Relaxed structures: Os(0001) on TaN-ended Ta2N(10−11) (ε-Fe2N structure)

The metal film is strained to fit the substrate, and the learned potential PET-MAD placed it. DFT then relaxed the substrate's upper half and the film's two nearest planes, with the rest of the film rigid.

The substrate's slab alone (18 N and 36 Ta atoms), relaxed in r2SCAN+rVV10:
54
Lattice="1.9307 4.9132 0 -12.5026 4.9132 0 0 0 28.9366" pbc="T T F"
Ta -0.209 1.63 5.5
Ta -5.495 6.543 5.5
Ta -2.83 2.124 5.999
Ta -8.116 7.037 5.999
Ta -5.138 3.947 6.497
Ta -10.424 8.86 6.497
N -10.296 4.065 6.634
N -3.08 4.065 6.634
Ta -8.202 4.128 6.986
Ta -0.985 4.128 6.986
N -6.705 2.659 7.172
N 0.511 2.659 7.172
Ta -10.539 6.01 7.468
Ta -3.323 6.01 7.468
N -8.396 6.125 7.834
N -1.179 6.125 7.834
Ta -0.962 1.324 8.128
Ta -6.248 6.237 8.128
Ta -3.303 3.172 8.697
Ta -8.588 8.086 8.697
Ta -6.253 3.393 9.16
Ta 0.963 3.393 9.16
Ta -8.595 5.267 9.782
Ta -1.378 5.267 9.782
N -1.171 0.46 10.05
N -6.457 5.373 10.05
Ta -11.521 5.483 10.294
Ta -4.304 5.484 10.294
N -10.052 3.951 10.628
N -2.835 3.951 10.628
Ta -1.385 2.418 10.946
Ta -6.67 7.331 10.946
N 0.745 2.496 11.16
N -4.541 7.409 11.16
Ta -4.337 2.642 11.402
Ta -9.623 7.555 11.402
Ta -6.62 4.455 11.96
Ta 0.597 4.455 11.96
Ta -9.734 4.741 12.601
Ta -2.517 4.741 12.601
Ta 0.536 1.647 13.154
Ta -4.749 6.56 13.154
N -9.833 6.674 13.43
N -2.616 6.674 13.43
Ta -2.412 1.762 13.543
Ta -7.698 6.675 13.543
N -6.145 5.206 14.004
N 1.072 5.206 14.004
Ta -4.651 3.685 14.09
Ta -9.937 8.598 14.09
Ta -7.774 3.898 14.406
Ta -0.558 3.898 14.406
N -2.6 3.581 14.55
N -7.886 8.494 14.55

The strained film alone (48 Os atoms), relaxed in r2SCAN+rVV10:
48
Lattice="1.9307 4.9132 0 -12.5026 4.9132 0 0 0 28.9366" pbc="T T F"
Os -3.139 2.536 16.787
Os -0.572 2.946 16.787
Os -7.306 4.174 16.787
Os -4.74 4.583 16.787
Os -2.173 4.993 16.787
Os 0.393 5.402 16.787
Os -11.474 5.812 16.787
Os -8.907 6.221 16.787
Os -6.341 6.631 16.787
Os -3.774 7.04 16.787
Os -10.508 8.268 16.787
Os -7.942 8.678 16.787
Os -0.365 1.446 18.943
Os -4.532 3.084 18.943
Os -1.966 3.493 18.943
Os 0.601 3.903 18.943
Os -8.7 4.722 18.943
Os -6.133 5.131 18.943
Os -3.567 5.54 18.943
Os -1 5.95 18.943
Os -10.301 6.769 18.943
Os -7.734 7.178 18.943
Os -5.168 7.588 18.943
Os -9.335 9.225 18.943
Os -3.142 2.537 21.15
Os -0.575 2.947 21.15
Os -7.309 4.175 21.15
Os -4.743 4.584 21.15
Os -2.177 4.994 21.15
Os 0.39 5.403 21.15
Os -11.477 5.813 21.15
Os -8.911 6.222 21.15
Os -6.344 6.632 21.15
Os -3.778 7.041 21.15
Os -10.512 8.269 21.15
Os -7.945 8.679 21.15
Os -0.364 1.446 23.305
Os -4.531 3.083 23.305
Os -1.965 3.493 23.305
Os 0.602 3.902 23.305
Os -8.699 4.721 23.305
Os -6.132 5.13 23.305
Os -3.566 5.54 23.305
Os -0.999 5.949 23.305
Os -10.3 6.768 23.305
Os -7.733 7.178 23.305
Os -5.167 7.587 23.305
Os -9.334 9.225 23.305
